Relaxed crystal structures

FeBe3 (Pmmn), relaxed in PBEsol:
{"group": "Pmmn", "origin": 2, "cell": {"a": 3.557, "b": 4.334, "c": 4.173}, "sites": [["Fe", "2a", 0.25, 0.25, 0.6226], ["Be", "2b", 0.25, 0.75, 0.6833], ["Be", "4e", 0.25, 0.0031, 0.1492]]}

FeAl3 (P42/mnm), relaxed in r2SCAN:
{"group": "P4_2/mnm", "cell": {"a": 6.239, "c": 6.266}, "sites": [["Fe", "4f", 0.3455, 0.3455, 0], ["Al", "4c", 0, 0.5, 0], ["Al", "8j", 0.156, 0.156, 0.2628]]}

FeAl3 (P63/mmc), relaxed in r2SCAN:
{"group": "P6_3/mmc", "cell": {"a": 4.108, "c": 7.699}, "sites": [["Fe", "2c", "1/3", "2/3", 0.25], ["Al", "2b", 0, 0, 0.25], ["Al", "4f", "1/3", "2/3", 0.5771]]}

FeAl3 (P63/mmc), relaxed in PBEsol:
{"group": "P6_3/mmc", "cell": {"a": 4.09, "c": 7.682}, "sites": [["Fe", "2c", "1/3", "2/3", 0.25], ["Al", "2b", 0, 0, 0.25], ["Al", "4f", "1/3", "2/3", 0.577]]}
